Relaxed surfaces of ZnBeO2 (Pna21)

Miller indices refer to the conventional cell with roughly a = 5.0 Å, b = 6.1 Å, c = 4.7 Å. A slab's termination, or an adsorbate's site, needn't be the most stable one. Unless it was free, the lattice is the bulk crystal's, which may come from another functional.

A (100) slab (12 Be, 24 O and 12 Zn atoms), relaxed in r2SCAN:
48
Lattice="4.7819 0 0 0 5.9648 0 0 0 27.6667" pbc="T T F"
O 4.349 5.064 7.036
Zn 2.496 5.161 7.239
O 3.985 2.42 7.312
Be 2.508 2.267 7.53
O 1.63 3.537 7.78
Be 4.754 3.723 7.813
Zn 4.756 0.77 7.86
O 1.943 0.893 8.054
O 4.338 3.89 9.524
Be 2.398 0.732 9.719
Zn 2.376 3.734 9.669
O 4.018 0.569 9.774
O 1.627 5.4 10.315
Be 4.761 5.223 10.392
Zn 4.747 2.23 10.483
O 1.945 2.06 10.599
O 4.335 5.061 12.02
Zn 2.366 5.24 12.136
Be 2.382 2.237 12.219
O 4.018 2.413 12.312
O 1.627 3.558 12.823
Be 4.768 3.734 12.92
Zn 4.753 0.741 13.027
O 1.943 0.922 13.133
O 4.334 3.905 14.533
Zn 2.362 3.724 14.64
Be 2.377 0.752 14.747
O 4.018 0.576 14.843
Be 4.773 5.22 15.448
O 1.627 5.395 15.355
Zn 4.757 2.258 15.531
O 1.944 2.078 15.647
O 4.336 5.042 17.067
Zn 2.356 5.213 17.184
Be 2.37 2.241 17.275
O 4.018 2.417 17.352
O 1.627 3.551 17.893
Be 0.007 3.714 17.948
Zn 4.767 0.752 17.998
O 1.947 0.908 18.143
O 4.334 3.875 19.613
Zn 2.365 3.752 19.807
O 4.021 0.554 19.887
Be 2.363 0.741 19.854
Be 0.117 5.25 20.136
Zn 0.105 2.179 20.428
O 1.594 5.402 20.355
O 1.958 2.081 20.63

A (010) slab (8 Be, 16 O and 8 Zn atoms), relaxed in r2SCAN:
32
Lattice="4.7819 0 0 0 5.0462 0 0 0 24.7159" pbc="T T F"
O 4.337 4.483 7.002
O 1.575 2.779 7.341
Zn 2.479 4.426 7.258
Be 0.09 3.106 7.424
O 4.001 2.272 8.445
Zn 4.777 0.492 8.572
Be 2.354 2.136 8.595
O 1.952 0.537 8.781
O 1.943 3.064 9.96
Be 2.384 4.68 10.118
Zn 4.751 2.981 10.163
O 4.024 4.793 10.277
O 1.628 0.251 11.432
Be 4.771 0.352 11.6
Zn 2.362 2.06 11.606
O 4.335 1.956 11.792
O 4.335 4.48 12.924
Be 4.771 2.875 13.116
Zn 2.362 4.583 13.11
O 1.628 2.774 13.284
O 4.024 2.27 14.439
Zn 4.751 0.458 14.552
Be 2.384 2.157 14.598
O 1.943 0.541 14.756
O 1.952 3.061 15.935
Zn 4.777 3.015 16.144
Be 2.354 4.66 16.121
O 4.001 4.795 16.27
Be 0.09 0.583 17.292
O 1.575 0.256 17.375
Zn 2.479 1.903 17.458
O 4.337 1.96 17.713

A (110) slab (12 Be, 24 O and 12 Zn atoms), relaxed in r2SCAN with the first 19 atoms held:
48
Lattice="4.7819 0 0 0 7.813 0 0 0 25.139" pbc="T T F"
O 4.028 6.789 10.464
Be 4.779 3.414 10.823
O 1.637 3.215 10.857
Be 2.388 1.809 11.239
O 4.028 2.008 11.204
O 1.637 6.247 11.597
Be 4.779 6.18 11.788
O 4.345 4.581 11.942
Zn 2.374 4.508 12.135
Zn 4.765 1.19 12.83
O 1.955 1.392 12.79
O 4.345 7.091 13.123
Zn 2.374 7.293 13.083
Zn 4.765 3.975 13.779
O 1.955 3.902 13.971
Be 2.388 2.303 14.126
O 4.028 2.235 14.317
O 1.637 6.475 14.71
Be 4.779 6.674 14.675
O 1.569 7.73 7.075
Be 0.08 0.036 7.303
O 3.963 6.621 7.421
Be 2.459 6.644 7.649
O 1.593 3.034 7.781
Zn 2.379 1.34 8.076
O 4.339 1.356 8.08
Be 0.177 2.8 8.219
Zn 4.762 5.717 8.919
O 1.941 5.937 8.975
Zn 2.376 4.03 9.197
O 4.332 3.819 9.258
Zn 0.006 0.692 9.977
O 1.966 0.658 10.087
Be 2.389 6.881 10.293
Be 2.401 5.084 15.064
O 4.033 5.258 15.078
O 1.641 1.726 15.467
Be 4.78 1.645 15.665
O 4.357 0.043 15.789
Zn 2.397 7.81 15.962
O 1.94 4.658 16.685
Zn 2.522 2.821 16.778
Zn 4.766 4.401 16.827
O 4.359 2.508 16.96
Zn 0.068 7.153 17.575
Be 2.552 5.777 17.677
O 1.935 7.184 17.729
O 3.985 5.585 18.12

A (320) slab (28 Be, 56 O and 28 Zn atoms), relaxed in r2SCAN:
112
Lattice="4.7819 0 0 0 20.5444 0 0 0 23.1845" pbc="T T F"
O 1.576 20.047 6.977
O 4.312 18.401 7.073
O 1.556 4.426 7.198
O 4.332 13.059 7.203
O 1.966 15.184 7.248
Zn 2.443 18.4 7.213
O 3.951 3.255 7.294
Zn 2.48 13.338 7.318
Be 0.059 4.494 7.441
O 3.967 8.071 7.437
Zn 0.075 9.723 7.378
O 1.944 9.794 7.42
Zn 0.125 14.842 7.383
Be 0.14 19.78 7.386
Be 2.448 3.241 7.529
Be 2.481 8.361 7.569
O 1.611 7.365 8.425
Zn 2.359 0.36 8.504
Zn 2.362 5.577 8.515
O 4.332 5.623 8.46
O 4.324 0.147 8.57
Zn 4.744 2.071 8.591
Be 4.749 7.22 8.551
O 1.638 12.167 8.603
Be 4.773 12.337 8.594
O 1.933 2.274 8.686
Be 2.386 10.718 8.681
O 4.032 10.887 8.704
Be 2.384 15.804 8.705
Zn 4.77 17.464 8.703
O 4.02 15.68 8.897
O 1.953 17.394 8.852
O 1.625 14.963 9.922
O 4.34 13.251 9.974
O 1.627 19.81 10.025
O 4.327 7.856 10.106
Zn 2.357 8.067 10.147
Be 4.77 14.847 10.115
Be 4.773 20.001 10.059
Be 2.386 2.961 10.173
Zn 4.762 4.661 10.158
Zn 4.755 9.791 10.185
O 1.948 10.008 10.182
Zn 2.365 13.153 10.152
Be 2.38 18.359 10.161
O 4.019 18.556 10.179
O 4.027 2.844 10.309
O 1.955 4.571 10.28
O 4.339 0.408 11.348
O 1.63 2.116 11.345
Zn 2.365 0.303 11.509
Be 4.771 2.007 11.501
O 1.618 6.937 11.544
Be 2.371 5.481 11.626
O 4.009 5.695 11.641
Be 4.762 7.151 11.559
O 4.331 15.515 11.574
Zn 2.362 15.729 11.564
Zn 4.753 17.447 11.621
O 1.94 17.662 11.611
Be 2.38 10.626 11.683
Zn 4.756 12.329 11.676
O 4.021 10.517 11.84
O 1.948 12.225 11.836
O 4.346 8.061 12.904
O 1.636 9.789 12.876
O 4.339 2.624 13.003
Zn 2.364 2.841 12.999
Zn 4.748 4.565 13.037
Zn 2.371 7.971 13.027
Be 4.777 9.671 13.012
O 1.628 14.621 13.006
Be 4.771 14.817 13.024
Zn 4.756 20.024 13.033
O 1.936 4.776 13.079
Be 2.382 13.175 13.126
Be 2.38 18.33 13.07
O 4.018 13.367 13.159
O 1.95 19.926 13.211
O 4.016 18.214 13.262
O 4.343 15.783 14.332
O 1.629 17.497 14.288
O 1.641 1.745 14.481
Be 4.777 1.914 14.503
O 4.324 10.358 14.498
Zn 2.379 15.712 14.481
Be 4.775 17.372 14.48
Be 2.383 0.295 14.591
O 4.029 0.465 14.582
Be 2.358 5.413 14.633
Zn 2.353 10.561 14.593
O 1.933 12.486 14.614
O 1.941 7.009 14.724
Zn 4.753 7.055 14.669
Zn 4.75 12.272 14.68
O 4.002 5.267 14.759
Be 0.09 4.271 15.615
O 1.576 4.561 15.747
Be 2.45 8.138 15.744
Be 0.057 9.392 15.656
O 4.335 2.838 15.764
Zn 2.466 2.909 15.807
Be 2.531 13.397 15.799
Zn 2.516 18.335 15.801
O 1.56 9.377 15.89
O 4.357 17.992 15.936
Zn 0.089 19.839 15.867
O 3.947 8.206 15.986
Zn 0.052 14.777 15.971
O 1.942 20.118 15.982
O 1.921 14.776 16.112
O 3.967 13.13 16.207

A (120) slab (16 Be, 32 O and 16 Zn atoms), relaxed in r2SCAN:
64
Lattice="4.7819 0 0 0 11.7233 0 0 0 22.962" pbc="T T F"
O 1.588 11.645 7.018
O 1.956 3.139 7.162
O 1.563 8.513 7.315
Zn 0.129 2.911 7.439
Zn 0.104 5.915 7.441
O 1.956 5.867 7.468
Be 0.102 8.752 7.534
Be 0.179 11.603 7.511
Zn 2.373 1.41 7.89
Zn 2.369 10.137 7.872
O 4.328 10.197 7.873
Be 2.372 4.426 8.033
Be 2.343 7.323 8.015
O 3.998 7.536 7.968
O 4.315 1.196 8.116
O 4.028 4.399 8.27
O 1.615 4.266 9.563
O 1.931 7.456 9.715
O 1.615 1.163 9.807
Be 4.774 1.341 9.776
Be 4.773 4.266 9.777
Zn 4.753 7.27 9.854
Zn 4.775 10.225 9.873
O 1.949 10.215 9.952
O 4.328 2.807 10.411
O 4.008 0.145 10.558
Zn 2.353 2.784 10.591
Zn 2.348 5.744 10.575
Be 2.361 8.766 10.625
Be 2.365 11.685 10.61
O 4.318 5.561 10.714
O 4 8.744 10.864
O 1.609 8.632 12.098
O 1.927 0.092 12.248
Be 4.752 8.611 12.337
Zn 4.744 2.869 12.371
O 1.617 5.508 12.404
Be 4.756 5.691 12.352
Zn 4.739 11.633 12.387
O 1.937 2.846 12.551
O 4.34 7.162 13.01
Zn 2.384 7.152 13.089
Zn 2.362 10.106 13.108
Be 2.382 1.387 13.185
Be 2.383 4.312 13.186
O 4.006 4.49 13.155
O 4.322 9.921 13.247
O 4.006 1.388 13.399
O 1.637 1.254 14.692
O 1.924 4.457 14.846
Be 4.763 1.228 14.929
Be 4.734 10.053 14.947
O 1.607 9.841 14.994
Zn 4.764 4.243 15.072
O 1.937 7.18 15.089
Zn 4.76 7.24 15.09
Be 2.493 8.625 15.428
Zn 2.52 2.742 15.523
Be 2.57 5.774 15.451
Zn 2.495 11.462 15.521
O 4.347 11.51 15.494
O 3.954 8.864 15.648
O 4.347 2.514 15.8
O 3.979 5.732 15.944

A (210) slab (20 Be, 40 O and 20 Zn atoms), relaxed in r2SCAN with the first 27 atoms held:
80
Lattice="4.7819 0 0 0 12.9531 0 0 0 25.0592" pbc="T T F"
Be 4.779 3.384 10.538
Be 2.388 6.833 11.038
O 4.028 7.034 11.064
O 1.637 8.289 11.092
Be 4.779 8.49 11.118
Be 2.388 11.939 11.618
Zn 4.765 0.686 11.783
O 4.028 11.818 11.779
O 1.955 0.559 11.946
O 4.345 3.856 12.084
Zn 2.374 4.061 12.106
Zn 4.765 5.768 12.373
O 1.955 5.973 12.395
O 4.345 9.27 12.534
Zn 2.374 9.143 12.696
O 1.637 10.964 12.7
Be 4.779 10.843 12.862
Be 2.388 1.34 13.361
O 4.028 1.54 13.387
O 1.637 2.796 13.416
Be 4.779 2.996 13.442
Be 2.388 6.446 13.941
O 4.028 6.325 14.103
Zn 4.765 8.146 14.107
O 1.955 8.019 14.269
O 4.345 11.316 14.408
Zn 2.374 11.52 14.43
O 3.986 9.824 7.114
Be 2.5 10.08 7.284
Zn 0.084 11.468 7.275
O 1.955 11.521 7.326
O 4.346 1.931 7.45
Zn 2.492 2.189 7.604
Zn 0.133 3.684 7.848
O 1.979 4.031 7.754
O 4.336 7.276 7.932
O 1.635 8.962 8
Zn 2.469 7.23 8.13
Be 4.756 8.809 8.103
Be 2.4 12.349 8.65
O 1.652 0.854 8.724
Be 0.005 1.035 8.734
O 4.046 12.529 8.69
Be 2.4 4.487 9.268
O 4.039 4.363 9.441
Zn 4.778 6.191 9.441
O 1.961 6.054 9.608
O 4.344 9.364 9.762
Zn 2.37 9.563 9.812
Zn 4.762 11.268 10.053
O 1.961 11.484 10.065
O 4.351 1.803 10.21
Zn 2.373 1.675 10.377
O 1.642 3.505 10.378
Zn 4.768 0.279 14.658
O 1.954 0.479 14.72
O 4.358 3.762 14.888
Zn 2.382 3.668 15
O 1.643 5.479 15.044
Be 0.012 5.343 15.162
Be 2.386 8.783 15.724
O 4.027 8.994 15.721
O 1.644 10.255 15.764
Be 0.002 10.439 15.807
Be 2.375 0.937 16.333
O 4.019 0.78 16.444
Zn 4.771 2.569 16.529
O 1.958 2.514 16.585
O 4.338 5.883 16.759
Zn 2.365 6.075 16.871
Zn 0.099 7.745 16.879
O 1.957 7.936 17.02
O 4.345 11.206 17.171
Zn 2.474 11.26 17.214
Be 0.104 12.647 17.183
O 1.592 12.916 17.342
Be 2.47 3.522 17.72
Be 0.082 4.775 17.778
O 3.967 3.565 17.968
O 1.581 4.73 18.015

A (210) slab (40 Be, 80 O and 40 Zn atoms), relaxed in r2SCAN:
160
Lattice="4.7819 0 0 0 25.9061 0 0 0 25.639" pbc="T T F"
O 3.967 23.563 6.999
O 1.572 24.725 7.043
Be 2.467 23.51 7.23
Be 0.075 24.772 7.293
O 3.98 2.45 7.685
O 3.968 15.274 7.709
Zn 0.084 4.099 7.847
Be 2.494 2.723 7.858
O 1.955 4.165 7.893
Be 2.482 15.529 7.876
Zn 0.062 16.924 7.863
O 1.934 16.971 7.909
O 4.336 20.328 8.012
O 4.342 7.468 8.081
Zn 4.747 22.19 8.111
Zn 2.488 7.725 8.23
Zn 2.476 20.517 8.166
O 1.939 22.388 8.231
O 1.971 9.561 8.406
O 4.346 25.791 8.422
Zn 0.124 9.22 8.503
Zn 2.376 25.739 8.467
O 1.626 1.624 8.581
O 4.321 12.73 8.557
O 1.617 14.416 8.6
Be 4.761 1.466 8.688
Zn 2.452 12.684 8.749
Be 4.739 14.267 8.703
Be 2.395 4.944 9.25
Be 2.38 17.797 9.236
O 4.042 5.11 9.295
O 4.023 17.99 9.271
O 1.626 19.253 9.308
Be 4.765 19.464 9.3
O 1.647 6.393 9.353
Be 0 6.569 9.362
Be 2.394 22.928 9.826
Be 2.391 9.992 9.929
O 4.026 22.793 9.943
Zn 4.765 24.607 9.992
O 4.027 9.865 10.107
Zn 4.768 11.691 10.096
O 1.96 24.514 10.096
O 4.336 1.927 10.3
O 1.949 11.549 10.261
Zn 2.363 2.127 10.376
O 4.323 14.835 10.362
Zn 2.348 15.026 10.411
Zn 4.758 3.838 10.639
O 1.955 4.053 10.649
Zn 4.742 16.742 10.64
O 1.941 16.946 10.646
O 4.343 7.314 10.845
O 4.33 20.236 10.757
Zn 2.357 20.11 10.941
O 1.631 21.943 10.881
Zn 2.367 7.188 11.015
O 1.631 9.01 11.034
Be 4.765 21.82 11.029
Be 4.773 8.885 11.206
Be 2.382 25.279 11.527
O 1.625 0.83 11.618
Be 4.767 1.037 11.636
O 4.018 25.489 11.574
Be 2.38 12.325 11.688
O 4.009 12.529 11.719
O 1.614 13.776 11.707
Be 4.753 13.985 11.721
Be 2.382 4.492 12.204
Be 2.37 17.424 12.188
Zn 4.746 19.131 12.329
O 4.022 4.37 12.371
Zn 4.757 6.193 12.404
O 4.009 17.312 12.36
O 1.933 18.994 12.5
O 1.946 6.056 12.571
O 4.333 22.3 12.592
Zn 2.362 22.499 12.62
O 4.335 9.353 12.746
Zn 2.363 9.561 12.764
Zn 4.754 24.208 12.875
O 1.944 24.417 12.893
Zn 4.753 11.271 13.019
O 1.942 11.47 13.046
O 4.337 1.808 13.068
O 4.324 14.776 13.139
Zn 2.366 1.67 13.235
O 1.631 3.493 13.268
Zn 2.355 14.638 13.31
O 1.618 16.458 13.279
Be 4.773 3.372 13.435
Be 4.761 16.346 13.451
Be 2.362 19.784 13.918
O 4.005 19.994 13.932
O 1.618 21.241 13.92
Be 2.376 6.827 14.003
O 4.016 7.034 14.021
Be 4.771 21.444 13.951
O 1.627 8.281 14.065
Be 4.773 8.491 14.112
Be 2.382 24.885 14.433
Zn 4.758 0.675 14.624
Be 2.374 11.949 14.61
O 4.022 24.76 14.605
Zn 4.748 13.659 14.698
O 1.952 0.549 14.794
O 4.022 11.826 14.758
O 1.939 13.534 14.882
O 4.346 3.81 14.99
Zn 2.367 4.026 15
O 4.332 16.824 14.993
Zn 2.351 17.027 14.999
Zn 4.739 18.743 15.228
Zn 4.754 5.736 15.263
O 1.945 5.937 15.339
O 1.932 18.935 15.277
O 4.34 22.22 15.378
O 4.351 9.255 15.543
Zn 2.377 22.078 15.543
O 1.636 23.905 15.532
Zn 2.374 9.163 15.647
O 1.635 10.976 15.696
Be 0 23.778 15.71
Be 0.003 10.842 15.813
Be 2.391 1.294 16.277
O 4.038 1.47 16.286
O 1.651 2.753 16.344
Be 2.374 14.306 16.339
O 4.017 14.517 16.331
Be 0.004 2.92 16.389
O 1.632 15.779 16.368
Be 4.771 15.972 16.403
Be 2.348 19.503 16.936
Zn 0.061 21.085 16.89
Be 2.37 6.398 16.951
O 4.008 19.354 17.039
O 4.017 6.24 17.058
O 1.93 21.039 17.082
Zn 2.515 24.55 17.136
O 1.955 7.979 17.217
Zn 4.767 8.03 17.172
O 4.362 24.209 17.233
Zn 0.097 0.139 17.409
O 4.33 11.382 17.408
Zn 2.356 11.58 17.528
Zn 0.085 13.252 17.473
O 1.951 0.395 17.558
O 1.945 13.442 17.627
O 4.346 3.698 17.746
O 4.325 16.799 17.73
Zn 2.475 3.764 17.792
Be 0.103 5.14 17.781
Zn 2.453 16.846 17.776
Be 0.091 18.24 17.763
O 1.577 18.496 17.93
O 1.589 5.413 17.954
Be 2.466 8.997 18.346
Be 0.076 10.259 18.409
O 3.963 9.045 18.596
O 1.576 10.207 18.64

A (110) slab (24 Be, 48 O and 24 Zn atoms), relaxed in r2SCAN:
96
Lattice="4.7819 0 0 0 15.6261 0 0 0 25.8302" pbc="T T F"
O 1.966 13.715 6.97
Zn 0.132 13.405 7.166
O 4.331 11.622 7.32
Zn 2.481 11.933 7.393
Zn 0.074 8.383 8.135
Zn 0.103 0.642 8.188
O 1.959 0.594 8.183
O 1.945 8.449 8.162
Be 2.382 14.674 8.238
O 3.973 6.764 8.496
O 4.034 14.566 8.451
Be 2.484 7.068 8.576
Be 4.772 11.181 8.817
O 1.566 3.164 8.908
O 1.634 11.012 8.868
Be 2.347 1.802 9.176
O 4.002 2.014 9.199
Be 0.097 3.316 9.187
Be 2.384 9.607 9.216
O 4.03 9.78 9.209
O 1.618 6.246 9.605
O 1.625 14.014 9.632
Be 4.757 6.151 9.754
Be 4.775 13.946 9.832
Zn 2.366 4.475 10.027
O 4.333 4.561 9.982
O 4.331 12.358 9.989
Zn 2.356 12.29 10.193
O 1.94 1.379 10.833
O 1.945 9.198 10.821
Zn 4.755 1.172 10.91
Zn 4.752 8.996 10.878
Zn 2.355 7.279 11.143
O 4.326 14.889 11.135
Zn 2.347 15.1 11.083
O 4.328 7.079 11.154
Zn 4.769 4.001 11.842
Zn 4.746 11.774 11.834
O 1.949 3.917 11.968
O 1.937 11.7 12.028
Be 2.369 2.318 12.135
Be 2.374 10.098 12.158
O 4.014 2.254 12.341
O 4.011 10.029 12.356
O 1.61 6.463 12.741
Be 4.758 6.683 12.72
O 1.619 14.285 12.735
Be 4.763 14.479 12.701
Be 2.367 5.059 13.11
O 4 5.279 13.089
Be 2.372 12.889 13.129
O 4.01 13.083 13.095
O 1.62 1.713 13.475
O 1.623 9.488 13.489
Be 4.765 1.644 13.672
Be 4.76 9.424 13.695
O 4.328 0.042 13.802
O 4.34 7.825 13.863
Zn 2.378 7.741 13.988
Zn 2.355 15.594 13.997
Zn 4.746 4.463 14.687
O 1.937 4.663 14.676
Zn 4.738 12.268 14.747
O 1.935 12.479 14.695
Zn 2.364 10.57 14.92
O 4.336 2.544 15.009
Zn 2.361 2.746 14.952
O 4.331 10.363 14.997
Zn 4.746 15.078 15.638
O 1.942 7.181 15.848
Zn 4.757 7.267 15.803
O 1.94 15.01 15.841
Be 2.384 13.422 15.998
Be 2.366 5.591 16.076
O 4.009 5.496 16.225
O 4.016 13.354 16.199
O 1.639 1.962 16.621
Be 4.775 2.135 16.614
Be 2.488 8.426 16.643
O 1.611 9.728 16.631
Be 4.738 9.94 16.654
O 3.957 8.578 16.923
Be 2.381 0.561 17.013
O 4.025 0.73 16.962
Be 0.093 4.674 17.254
O 1.582 4.978 17.334
O 1.643 12.802 17.379
Zn 2.494 11.1 17.642
O 4.35 11.148 17.647
Be 4.773 12.694 17.593
O 4.336 3.293 17.668
Zn 2.465 3.359 17.695
Zn 0.09 15.435 18.437
O 1.94 0.12 18.51
Zn 2.523 13.963 18.664
O 4.357 13.653 18.86
